Relaxed surfaces of BiInSe3 (R3m)

Miller indices refer to the conventional cell with roughly a = 4.1 Å, c = 29.6 Å. A slab's termination, or an adsorbate's site, needn't be the most stable one. Unless it was free, the lattice is the bulk crystal's, which may come from another functional.

A (0001) slab (3 Bi, 3 In and 9 Se atoms), relaxed in r2SCAN with the first 5 atoms held:
15
Lattice="4.0658 0 0 -2.0329 3.5211 0 0 0 40.9237" pbc="T T F"
Se 0 2.347 17.125
In 0 0 18.423
Se 2.033 1.174 20.204
Bi 0 2.347 22.216
Se 0 0 23.799
Se 0 0 7.433
In 2.033 1.174 8.716
Se 0 2.347 10.504
Bi 0 0 12.501
Se 2.033 1.174 14.09
Se 2.033 1.174 26.843
In 0 2.347 28.134
Se 0 0 29.918
Bi 2.033 1.174 31.921
Se 0 2.347 33.502
